Relaxed point defects in WMo (Cmmm)

Each is one defect in a periodic cell, named by the atoms that it adds and removes. Nearby atoms may have rearranged, and its site needn't be the most stable one. Unless it was free, the lattice is the bulk crystal's, which may come from another functional.

Rh in place of one W atom (Mo24RhW23), relaxed in r2SCAN:
48
Lattice="9.4784 0 0 3.1595 0 -8.9366 0 8.942 -4.4683" pbc="T T T"
Mo 4.746 4.477 -11.169
Mo 7.904 4.474 -11.169
Mo 11.062 4.471 -11.169
Mo 3.163 6.745 -11.199
Mo 6.321 6.709 -11.175
Mo 9.487 6.714 -11.171
Rh 3.165 0.003 -8.935
W 6.3 0.004 -8.934
W 9.508 0.002 -8.935
W 7.905 2.237 -8.936
W 4.757 2.258 -8.932
W 11.05 2.254 -8.934
W 3.163 4.475 -8.947
W 6.327 4.478 -8.934
W 9.482 4.49 -8.924
W 4.743 6.706 -8.932
W 7.904 6.705 -8.938
W 11.064 6.706 -8.934
Mo 4.763 0.003 -6.673
Mo 7.904 0.003 -6.699
Mo 11.043 0.003 -6.671
Mo 3.164 2.204 -6.735
Mo 6.323 2.236 -6.703
Mo 9.487 2.237 -6.701
Mo 1.585 4.474 -6.701
Mo 4.744 4.474 -6.699
Mo 7.904 4.474 -6.703
Mo 3.161 6.711 -6.7
Mo 6.326 6.712 -6.698
Mo 9.485 6.744 -6.666
W 3.169 0.004 -4.476
W 6.324 0.003 -4.466
W 9.479 0.001 -4.456
W 1.584 2.242 -4.467
W 4.744 2.243 -4.464
W 7.905 2.242 -4.469
W 3.166 4.457 -4.477
W 6.322 4.47 -4.467
W 9.485 4.473 -4.455
W 1.598 6.693 -4.467
W 4.743 6.711 -4.466
W 7.891 6.69 -4.469
Mo 1.605 0.003 -2.262
Mo 7.885 0.003 -2.259
Mo 4.744 0.003 -2.234
Mo 3.161 2.234 -2.23
Mo 6.327 2.238 -2.227
Mo 9.485 2.203 -2.202

Rh in place of one Mo atom (Mo23RhW24), relaxed in r2SCAN:
48
Lattice="9.4784 0 0 3.1595 0 -8.9366 0 8.942 -4.4683" pbc="T T T"
Mo 4.746 4.465 -11.158
Mo 3.147 6.681 -11.169
Mo 6.341 6.684 -11.17
Mo 9.483 6.708 -11.168
W 4.742 6.734 -8.969
W 9.484 0.004 -8.935
W 4.746 2.214 -8.901
W 7.902 2.235 -8.934
W 11.065 2.24 -8.93
W 3.165 4.472 -8.935
W 6.324 4.476 -8.935
W 9.484 4.474 -8.935
W 7.903 6.708 -8.94
W 11.065 6.713 -8.936
Rh 4.745 0.003 -6.7
Mo 7.874 0.003 -6.7
Mo 11.094 0.003 -6.701
Mo 9.485 2.24 -6.701
Mo 3.148 2.263 -6.699
Mo 6.342 2.267 -6.701
Mo 1.58 4.494 -6.689
Mo 4.743 4.483 -6.712
Mo 7.909 4.479 -6.7
Mo 3.166 6.704 -6.7
Mo 6.324 6.708 -6.698
Mo 9.484 6.708 -6.704
W 9.483 0.002 -4.466
W 1.586 2.238 -4.466
W 4.743 2.213 -4.504
W 7.904 2.237 -4.468
W 3.165 4.474 -4.466
W 6.323 4.473 -4.465
W 9.485 4.475 -4.468
W 4.743 6.71 -4.467
W 7.904 6.711 -4.465
W 3.149 0.003 -4.442
W 6.339 0.003 -4.446
W 1.586 6.734 -4.429
Mo 1.583 0.001 -2.219
Mo 4.747 0.005 -2.246
Mo 7.904 0.003 -2.232
Mo 3.164 2.244 -2.233
Mo 6.324 2.24 -2.229
Mo 9.484 2.24 -2.235
Mo 4.749 4.454 -2.244
Mo 7.899 4.469 -2.233
W 3.18 0.003 -0.022
W 9.469 0.003 -0.019
